Relaxed structures from a DFT study of Al at the coincidence interface of Ru(0001) with bcc Ta(110)

They can include metastable forms and reference structures, such as a clean host or a free molecule. Learned potentials proposed many of the starting structures, and made any amorphous part.

A periodic cell (AlRu83Ta40), relaxed in r2SCAN with the first 22 atoms held:
124
Lattice="-4.0563 7.0257 0 -6.7605 -7.0257 0 -0.5443 -0.341 24.4468" pbc="T T T"
Ta -5.84 -5.061 20.402
Ta -8.843 -3.606 20.443
Ta -6.482 -2.196 20.449
Ta -9.472 -0.865 20.43
Ta -4.063 -0.865 20.43
Ta -7.08 0.648 20.432
Ta -1.671 0.648 20.432
Ta -4.488 1.965 20.402
Ta -7.491 3.42 20.443
Ta -5.131 4.83 20.449
Ru -6.695 -4.581 22.696
Ru -5.197 -2.349 22.712
Ru -7.977 -2.241 22.729
Ru -2.569 -2.241 22.729
Ru -9.255 0.135 22.736
Ru -3.846 0.135 22.736
Ru -7.994 2.344 22.735
Ru -2.585 2.344 22.735
Ru -5.344 2.445 22.696
Ru -3.846 4.677 22.712
Ru -6.494 -0.021 22.759
Ru -1.085 -0.021 22.759
Ru -6.048 -5.84 0.425
Ru -7.432 -3.498 0.416
Ru -4.72 -3.522 0.413
Ru -8.765 -1.154 0.417
Ru -6.048 -1.187 0.421
Ru -3.358 -1.153 0.42
Ru -7.38 1.165 0.442
Ru -4.696 1.186 0.426
Ru -1.972 1.164 0.443
Ru -6.08 3.527 0.42
Ru -3.368 3.503 0.412
Ru -4.695 5.839 0.426
Ru -6.066 -4.282 2.527
Ru -4.701 -1.955 2.522
Ru -7.413 -1.948 2.535
Ru -2.006 -1.948 2.526
Ru -8.758 0.396 2.525
Ru -6.051 0.387 2.532
Ru -3.351 0.396 2.528
Ru -0.643 0.386 2.529
Ru -7.416 2.734 2.528
Ru -4.716 2.744 2.531
Ru -2.008 2.734 2.525
Ru -3.35 5.071 2.521
Ru -6.067 -5.849 4.661
Ru -7.42 -3.514 4.67
Ru -4.715 -3.509 4.681
Ru -8.771 -1.166 4.668
Ru -6.062 -1.166 4.668
Ru -3.359 -1.167 4.671
Ru -7.419 1.176 4.675
Ru -4.711 1.18 4.67
Ru -2.014 1.172 4.668
Ru -6.067 3.515 4.681
Ru -3.365 3.517 4.676
Ru -4.714 5.859 4.669
Ru -6.055 -4.295 6.801
Ru -7.412 -1.953 6.809
Ru -4.703 -1.952 6.803
Ru -2.005 -1.951 6.814
Ru -8.778 0.404 6.796
Ru -6.077 0.41 6.798
Ru -3.371 0.388 6.822
Ru -0.67 0.404 6.812
Ru -7.434 2.739 6.835
Ru -4.71 2.737 6.829
Ru -2.029 2.737 6.807
Ru -3.371 5.074 6.801
Ru -8.765 -1.165 8.848
Ru -6.095 -5.848 8.915
Ru -7.425 -3.543 8.873
Ru -4.743 -3.485 8.949
Ru -3.345 -1.183 8.912
Ru -6.049 -1.15 8.871
Ru -7.456 1.171 8.933
Ru -4.743 1.159 8.93
Ru -2.049 1.203 8.932
Ru -6.071 3.502 8.931
Ru -3.364 3.539 8.939
Ru -4.718 5.873 8.918
Al -7.277 -2.035 10.887
Ru -8.857 0.343 11.046
Ru -3.32 5.156 11.048
Ru -6 -4.4 11.135
Ru -4.647 -1.894 11.098
Ru -6.169 0.448 11.12
Ru -3.435 0.36 11.073
Ru -0.758 0.467 11.065
Ru -4.694 2.662 11.074
Ru -7.466 2.776 11.085
Ru -2.048 2.816 11.148
Ru -5.954 5.008 11.056
Ta -7.362 -4.324 13.38
Ta -4.92 -2.975 13.373
Ta -7.986 -1.471 13.377
Ta -2.585 -1.444 13.383
Ta -10.819 -0.14 13.375
Ta -5.406 -0.147 13.401
Ta -8.378 1.293 13.382
Ta -3.005 1.337 13.382
Ta -6.022 2.729 13.356
Ta -3.607 4.082 13.362
Ta -5.889 -5.009 15.738
Ta -8.86 -3.628 15.737
Ta -6.451 -2.21 15.731
Ta -9.401 -0.809 15.711
Ta -4.004 -0.802 15.738
Ta -4.547 2.026 15.739
Ta -7.497 3.404 15.736
Ta -5.094 4.821 15.739
Ta -6.956 0.586 15.758
Ta -1.55 0.59 15.75
Ta -7.377 -4.328 18.055
Ta -4.973 -2.901 18.07
Ta -7.93 -1.528 18.068
Ta -2.52 -1.519 18.073
Ta -10.916 -0.099 18.066
Ta -5.515 -0.095 18.072
Ta -8.471 1.306 18.078
Ta -3.063 1.308 18.076
Ta -6.027 2.705 18.055
Ta -3.619 4.121 18.073

A periodic cell (AlRu83Ta40), relaxed in r2SCAN with the first 22 atoms held:
124
Lattice="-4.0563 7.0257 0 -6.7605 -7.0257 0 -0.5443 -0.341 24.4468" pbc="T T T"
Ta -5.84 -5.061 20.402
Ta -8.843 -3.606 20.443
Ta -6.482 -2.196 20.449
Ta -9.472 -0.865 20.43
Ta -4.063 -0.865 20.43
Ta -7.08 0.648 20.432
Ta -1.671 0.648 20.432
Ta -4.488 1.965 20.402
Ta -7.491 3.42 20.443
Ta -5.131 4.83 20.449
Ru -6.695 -4.581 22.696
Ru -5.197 -2.349 22.712
Ru -7.977 -2.241 22.729
Ru -2.569 -2.241 22.729
Ru -9.255 0.135 22.736
Ru -3.846 0.135 22.736
Ru -7.994 2.344 22.735
Ru -2.585 2.344 22.735
Ru -5.344 2.445 22.696
Ru -3.846 4.677 22.712
Ru -6.494 -0.021 22.759
Ru -1.085 -0.021 22.759
Ru -6.047 -5.844 0.429
Ru -7.431 -3.505 0.424
Ru -4.718 -3.526 0.417
Ru -8.765 -1.158 0.42
Ru -6.047 -1.192 0.425
Ru -3.357 -1.157 0.418
Ru -7.378 1.16 0.442
Ru -4.695 1.181 0.437
Ru -1.971 1.159 0.442
Ru -6.08 3.522 0.419
Ru -3.367 3.499 0.411
Ru -4.694 5.834 0.423
Ru -6.065 -4.288 2.534
Ru -7.413 -1.956 2.526
Ru -4.7 -1.962 2.535
Ru -2.005 -1.954 2.522
Ru -8.759 0.387 2.529
Ru -6.048 0.381 2.537
Ru -3.349 0.388 2.533
Ru -0.639 0.378 2.532
Ru -7.413 2.726 2.538
Ru -4.714 2.737 2.535
Ru -2.007 2.727 2.537
Ru -3.347 5.066 2.523
Ru -6.064 -5.86 4.67
Ru -7.419 -3.521 4.681
Ru -4.711 -3.518 4.683
Ru -8.767 -1.177 4.679
Ru -6.063 -1.182 4.667
Ru -3.357 -1.186 4.665
Ru -7.424 1.167 4.663
Ru -4.712 1.167 4.691
Ru -2.003 1.164 4.665
Ru -6.069 3.511 4.674
Ru -3.356 3.511 4.668
Ru -4.708 5.849 4.68
Ru -6.065 -4.303 6.821
Ru -7.409 -1.963 6.811
Ru -4.71 -1.953 6.822
Ru -2.003 -1.967 6.812
Ru -8.772 0.381 6.822
Ru -6.077 0.392 6.777
Ru -3.366 0.376 6.781
Ru -0.669 0.392 6.816
Ru -7.422 2.724 6.827
Ru -4.715 2.718 6.791
Ru -2.019 2.725 6.827
Ru -3.36 5.069 6.815
Ru -6.092 -5.878 8.925
Ru -7.417 -3.532 8.92
Ru -4.726 -3.501 8.931
Ru -8.752 -1.202 8.907
Ru -6.058 -1.167 8.93
Ru -3.328 -1.224 8.921
Al -4.748 1.142 8.945
Ru -7.461 1.177 8.947
Ru -2.049 1.185 8.93
Ru -6.08 3.494 8.935
Ru -3.366 3.528 8.932
Ru -4.718 5.854 8.926
Ru -7.314 -2.05 11.042
Ru -6.044 -4.372 11.073
Ru -4.688 -1.89 11.078
Ru -8.853 0.325 11.051
Ru -3.449 0.33 11.103
Ru -0.762 0.453 11.07
Ru -4.681 2.626 11.119
Ru -7.47 2.77 11.082
Ru -2.05 2.776 11.074
Ru -5.96 4.983 11.063
Ru -3.331 5.135 11.059
Ru -6.23 0.425 11.175
Ta -7.382 -4.277 13.348
Ta -4.972 -2.941 13.361
Ta -7.994 -1.422 13.354
Ta -2.599 -1.437 13.376
Ta -10.825 -0.132 13.375
Ta -5.393 -0.113 13.415
Ta -8.411 1.347 13.365
Ta -2.967 1.335 13.375
Ta -6.033 2.744 13.358
Ta -3.618 4.075 13.351
Ta -5.903 -4.985 15.724
Ta -8.862 -3.606 15.718
Ta -6.455 -2.187 15.73
Ta -9.417 -0.785 15.718
Ta -4.002 -0.786 15.737
Ta -1.547 0.603 15.748
Ta -4.546 2.037 15.73
Ta -7.511 3.419 15.729
Ta -5.097 4.833 15.735
Ta -6.967 0.613 15.751
Ta -7.379 -4.315 18.048
Ta -4.974 -2.896 18.069
Ta -7.934 -1.513 18.067
Ta -2.523 -1.516 18.073
Ta -10.924 -0.089 18.065
Ta -5.517 -0.087 18.071
Ta -8.474 1.315 18.072
Ta -3.065 1.313 18.075
Ta -6.026 2.711 18.053
Ta -3.619 4.131 18.068

A slab (AlRu83Ta40), relaxed in r2SCAN with the first 22 atoms held:
124
Lattice="-4.0563 7.0257 0 -6.7605 -7.0257 0 0 0 34.99" pbc="T T F"
Ta -5.84 -5.061 13.443
Ta -4.488 1.965 13.443
Ta -6.482 -2.196 13.49
Ta -9.472 -0.865 13.47
Ta -4.063 -0.865 13.47
Ta -7.08 0.648 13.472
Ta -1.671 0.648 13.472
Ta -7.491 3.42 13.483
Ta -2.083 3.42 13.483
Ta -5.131 4.83 13.49
Ru -6.695 -4.581 15.737
Ru -5.344 2.445 15.737
Ru -5.197 -2.349 15.753
Ru -7.977 -2.241 15.77
Ru -2.569 -2.241 15.77
Ru -6.494 -0.021 15.8
Ru -1.085 -0.021 15.8
Ru -9.255 0.135 15.776
Ru -3.846 0.135 15.776
Ru -7.994 2.344 15.776
Ru -2.585 2.344 15.776
Ru -3.846 4.677 15.753
Ta -7.412 -4.319 6.498
Ta -4.973 -2.915 6.498
Ta -7.949 -1.506 6.504
Ta -2.54 -1.505 6.504
Ta -5.511 -0.104 6.498
Ta -0.103 -0.104 6.498
Ta -8.49 1.303 6.501
Ta -3.082 1.303 6.501
Ta -6.06 2.706 6.498
Ta -3.621 4.111 6.499
Ta -5.919 -5.018 8.764
Ta -3.484 -3.614 8.759
Ta -6.462 -2.211 8.764
Ta -9.44 -0.806 8.764
Ta -4.031 -0.806 8.764
Ta -7.002 0.597 8.764
Ta -1.593 0.597 8.765
Ta -4.567 2.008 8.765
Ta -2.132 3.412 8.759
Ta -5.11 4.814 8.764
Ta -7.392 -4.326 11.09
Ta -4.984 -2.902 11.106
Ta -7.943 -1.519 11.108
Ta -2.534 -1.519 11.108
Ta -5.527 -0.098 11.107
Ta -0.119 -0.098 11.108
Ta -8.488 1.304 11.11
Ta -3.081 1.305 11.11
Ta -6.04 2.7 11.089
Ta -3.631 4.124 11.106
Ru -6.589 -6.182 17.916
Ru -5.258 -3.865 17.906
Ru -7.97 -3.841 17.914
Ru -9.304 -1.495 17.911
Ru -6.586 -1.53 17.918
Ru -3.896 -1.495 17.911
Ru -7.918 0.821 17.933
Ru -5.237 0.846 17.91
Ru -2.509 0.822 17.933
Ru -6.618 3.185 17.908
Ru -3.908 3.159 17.899
Ru -5.234 5.497 17.915
Ru -6.603 -4.625 20.02
Ru -7.951 -2.287 20.016
Ru -5.238 -2.296 20.013
Ru -2.541 -2.287 20.014
Ru -6.587 0.046 20.023
Ru -1.18 0.044 20.031
Ru -9.296 0.054 20.024
Ru -3.886 0.054 20.018
Ru -7.95 2.391 20.017
Ru -5.251 2.402 20.035
Ru -2.544 2.391 20.017
Ru -3.888 4.73 20.012
Ru -6.595 -6.192 22.158
Ru -7.947 -3.852 22.159
Ru -5.246 -3.85 22.159
Ru -9.301 -1.507 22.157
Ru -6.595 -1.513 22.155
Ru -3.893 -1.508 22.154
Ru -7.947 0.831 22.168
Ru -5.242 0.834 22.153
Ru -2.539 0.832 22.17
Ru -6.597 3.174 22.16
Ru -3.894 3.174 22.16
Ru -5.241 5.514 22.168
Ru -6.597 -4.629 24.304
Ru -7.95 -2.293 24.306
Ru -5.242 -2.29 24.309
Ru -2.541 -2.286 24.295
Ru -3.888 0.047 24.294
Ru -1.192 0.049 24.316
Ru -9.296 0.053 24.307
Ru -6.6 0.051 24.295
Ru -7.951 2.393 24.297
Ru -5.245 2.395 24.317
Ru -2.538 2.394 24.299
Ru -3.891 4.739 24.298
Ru -6.597 -6.194 26.437
Ru -7.946 -3.851 26.444
Ru -5.248 -3.855 26.441
Ru -9.3 -1.506 26.441
Ru -6.596 -1.506 26.436
Ru -3.893 -1.508 26.442
Ru -7.948 0.837 26.444
Ru -5.243 0.839 26.4
Ru -2.543 0.836 26.446
Ru -6.589 3.173 26.405
Ru -3.899 3.169 26.407
Ru -5.244 5.511 26.445
Ru -6.599 -4.634 28.483
Ru -7.936 -2.258 28.48
Ru -5.25 -2.288 28.478
Ru -2.572 -2.248 28.492
Ru -9.31 0.029 28.488
Ru -6.614 0.026 28.487
Ru -3.861 0.01 28.491
Ru -1.191 0.047 28.495
Ru -7.966 2.408 28.488
Ru -2.514 2.393 28.492
Ru -3.871 4.768 28.491
Al -5.241 2.395 28.635

A slab (AlRu83Ta40), relaxed in r2SCAN with the first 22 atoms held:
124
Lattice="-4.0563 7.0257 0 -6.7605 -7.0257 0 0 0 34.99" pbc="T T F"
Ta -5.84 -5.061 13.443
Ta -4.488 1.965 13.443
Ta -6.482 -2.196 13.49
Ta -9.472 -0.865 13.47
Ta -4.063 -0.865 13.47
Ta -7.08 0.648 13.472
Ta -1.671 0.648 13.472
Ta -7.491 3.42 13.483
Ta -2.083 3.42 13.483
Ta -5.131 4.83 13.49
Ru -6.695 -4.581 15.737
Ru -5.344 2.445 15.737
Ru -5.197 -2.349 15.753
Ru -7.977 -2.241 15.77
Ru -2.569 -2.241 15.77
Ru -6.494 -0.021 15.8
Ru -1.085 -0.021 15.8
Ru -9.255 0.135 15.776
Ru -3.846 0.135 15.776
Ru -7.994 2.344 15.776
Ru -2.585 2.344 15.776
Ru -3.846 4.677 15.753
Ta -7.411 -4.318 6.498
Ta -4.973 -2.914 6.499
Ta -7.948 -1.504 6.503
Ta -2.54 -1.504 6.503
Ta -5.511 -0.103 6.498
Ta -0.102 -0.103 6.498
Ta -8.49 1.304 6.501
Ta -3.081 1.304 6.501
Ta -6.059 2.707 6.498
Ta -3.621 4.112 6.498
Ta -5.918 -5.017 8.765
Ta -3.484 -3.613 8.759
Ta -6.462 -2.21 8.764
Ta -9.439 -0.805 8.764
Ta -4.031 -0.805 8.764
Ta -7.001 0.598 8.764
Ta -1.593 0.598 8.764
Ta -4.566 2.008 8.764
Ta -2.132 3.412 8.758
Ta -5.109 4.815 8.764
Ta -7.392 -4.325 11.089
Ta -4.983 -2.902 11.106
Ta -7.942 -1.518 11.108
Ta -2.534 -1.518 11.107
Ta -5.527 -0.097 11.108
Ta -0.119 -0.097 11.108
Ta -8.488 1.305 11.111
Ta -3.079 1.305 11.11
Ta -6.039 2.701 11.089
Ta -3.631 4.125 11.106
Ru -6.587 -6.183 17.914
Ru -5.257 -3.866 17.902
Ru -7.97 -3.842 17.911
Ru -9.303 -1.498 17.917
Ru -6.586 -1.531 17.912
Ru -3.895 -1.495 17.912
Ru -7.916 0.82 17.93
Ru -5.235 0.843 17.919
Ru -2.507 0.822 17.938
Ru -6.617 3.184 17.912
Ru -3.905 3.16 17.903
Ru -5.233 5.495 17.913
Ru -6.602 -4.624 20.017
Ru -7.951 -2.289 20.022
Ru -5.237 -2.295 20.013
Ru -2.542 -2.289 20.015
Ru -6.588 0.044 20.034
Ru -1.176 0.043 20.036
Ru -9.294 0.051 20.026
Ru -3.885 0.054 20.024
Ru -7.948 2.392 20.017
Ru -5.25 2.4 20.02
Ru -2.541 2.393 20.029
Ru -3.884 4.732 20.019
Ru -6.593 -6.189 22.151
Ru -7.945 -3.857 22.157
Ru -5.244 -3.852 22.156
Ru -9.298 -1.508 22.191
Ru -6.588 -1.511 22.153
Ru -3.89 -1.509 22.157
Ru -7.942 0.834 22.153
Ru -5.241 0.832 22.159
Ru -2.536 0.832 22.164
Ru -6.594 3.175 22.16
Ru -3.893 3.17 22.158
Ru -5.246 5.513 22.154
Ru -6.591 -4.63 24.304
Ru -7.941 -2.291 24.283
Ru -5.241 -2.292 24.305
Ru -2.539 -2.292 24.308
Ru -1.183 0.049 24.301
Ru -9.298 0.055 24.285
Ru -6.593 0.051 24.303
Ru -3.89 0.051 24.304
Ru -7.949 2.396 24.307
Ru -5.243 2.396 24.305
Ru -2.538 2.397 24.302
Ru -3.894 4.736 24.279
Ru -6.616 -6.171 26.449
Ru -7.939 -3.878 26.448
Al -9.297 -1.508 26.439
Ru -6.577 -1.498 26.446
Ru -3.893 -1.511 26.448
Ru -7.93 0.844 26.446
Ru -5.237 0.843 26.441
Ru -2.537 0.83 26.439
Ru -3.889 3.165 26.44
Ru -5.256 5.524 26.444
Ru -5.244 -3.853 26.453
Ru -6.603 3.164 26.451
Ru -6.598 -4.632 28.498
Ru -7.939 -2.296 28.493
Ru -5.255 -2.276 28.493
Ru -2.528 -2.287 28.487
Ru -1.209 0.05 28.48
Ru -9.299 0.062 28.492
Ru -6.576 0.061 28.475
Ru -3.887 0.056 28.496
Ru -7.955 2.372 28.498
Ru -5.23 2.401 28.49
Ru -2.548 2.376 28.477
Ru -3.905 4.729 28.497

A slab (AlRu84Ta40), relaxed in r2SCAN with the first 22 atoms held:
125
Lattice="-4.0563 7.0257 0 -6.7605 -7.0257 0 0 0 34.99" pbc="T T F"
Ta -5.84 -5.061 13.443
Ta -4.488 1.965 13.443
Ta -6.482 -2.196 13.49
Ta -9.472 -0.865 13.47
Ta -4.063 -0.865 13.47
Ta -7.08 0.648 13.472
Ta -1.671 0.648 13.472
Ta -7.491 3.42 13.483
Ta -2.083 3.42 13.483
Ta -5.131 4.83 13.49
Ru -6.695 -4.581 15.737
Ru -5.344 2.445 15.737
Ru -5.197 -2.349 15.753
Ru -7.977 -2.241 15.77
Ru -2.569 -2.241 15.77
Ru -6.494 -0.021 15.8
Ru -1.085 -0.021 15.8
Ru -9.255 0.135 15.776
Ru -3.846 0.135 15.776
Ru -7.994 2.344 15.776
Ru -2.585 2.344 15.776
Ru -3.846 4.677 15.753
Al -5.915 -5.013 4.596
Ta -4.986 -2.929 6.437
Ta -0.091 -0.083 6.436
Ta -7.533 -4.253 6.519
Ta -7.948 -1.509 6.461
Ta -2.54 -1.502 6.47
Ta -5.495 -0.084 6.48
Ta -8.372 1.232 6.526
Ta -3.103 1.282 6.48
Ta -6.041 2.733 6.477
Ta -3.641 4.093 6.481
Ta -3.482 -3.612 8.749
Ta -5.92 -5.019 8.758
Ta -6.456 -2.208 8.76
Ta -9.447 -0.81 8.761
Ta -4.023 -0.811 8.75
Ta -6.982 0.582 8.803
Ta -1.598 0.595 8.755
Ta -4.568 2.008 8.777
Ta -2.154 3.425 8.797
Ta -5.118 4.82 8.752
Ta -7.385 -4.33 11.092
Ta -4.983 -2.908 11.104
Ta -7.942 -1.518 11.111
Ta -2.536 -1.519 11.103
Ta -5.519 -0.107 11.108
Ta -0.12 -0.092 11.105
Ta -8.496 1.308 11.114
Ta -3.08 1.308 11.114
Ta -6.043 2.696 11.093
Ta -3.642 4.133 11.108
Ru -6.587 -6.182 17.916
Ru -5.257 -3.866 17.905
Ru -7.969 -3.842 17.912
Ru -9.304 -1.496 17.911
Ru -6.586 -1.531 17.916
Ru -3.895 -1.495 17.91
Ru -7.917 0.821 17.934
Ru -5.235 0.844 17.916
Ru -2.509 0.821 17.934
Ru -6.617 3.184 17.913
Ru -3.905 3.16 17.904
Ru -5.234 5.495 17.916
Ru -6.601 -4.624 20.022
Ru -7.949 -2.289 20.017
Ru -5.237 -2.296 20.016
Ru -2.541 -2.289 20.018
Ru -6.585 0.045 20.026
Ru -1.177 0.045 20.026
Ru -9.294 0.053 20.022
Ru -3.886 0.053 20.022
Ru -7.949 2.392 20.02
Ru -5.249 2.401 20.022
Ru -2.541 2.392 20.02
Ru -3.885 4.73 20.016
Ru -6.592 -6.193 22.156
Ru -7.947 -3.853 22.162
Ru -5.243 -3.851 22.162
Ru -9.299 -1.509 22.159
Ru -6.592 -1.511 22.156
Ru -3.89 -1.509 22.159
Ru -7.945 0.831 22.158
Ru -5.24 0.833 22.157
Ru -2.536 0.831 22.158
Ru -6.594 3.173 22.162
Ru -3.89 3.174 22.162
Ru -5.24 5.514 22.156
Ru -6.594 -4.632 24.306
Ru -7.945 -2.29 24.304
Ru -5.241 -2.289 24.304
Ru -2.537 -2.29 24.304
Ru -9.297 0.052 24.305
Ru -6.593 0.052 24.305
Ru -3.888 0.052 24.305
Ru -1.185 0.052 24.305
Ru -7.946 2.394 24.305
Ru -5.242 2.394 24.306
Ru -2.537 2.394 24.305
Ru -3.889 4.737 24.304
Ru -6.594 -6.193 26.437
Ru -7.946 -3.851 26.439
Ru -5.242 -3.851 26.438
Ru -9.298 -1.509 26.44
Ru -6.593 -1.51 26.44
Ru -3.889 -1.509 26.44
Ru -7.946 0.833 26.44
Ru -5.242 0.833 26.437
Ru -2.538 0.832 26.44
Ru -6.594 3.174 26.439
Ru -3.89 3.174 26.438
Ru -5.241 5.516 26.44
Ru -6.594 -4.631 28.483
Ru -7.946 -2.29 28.484
Ru -5.243 -2.289 28.483
Ru -2.538 -2.29 28.484
Ru -9.3 0.051 28.483
Ru -6.595 0.051 28.483
Ru -3.892 0.051 28.483
Ru -1.187 0.051 28.483
Ru -7.946 2.393 28.483
Ru -5.242 2.394 28.483
Ru -2.538 2.393 28.483
Ru -3.891 4.736 28.483
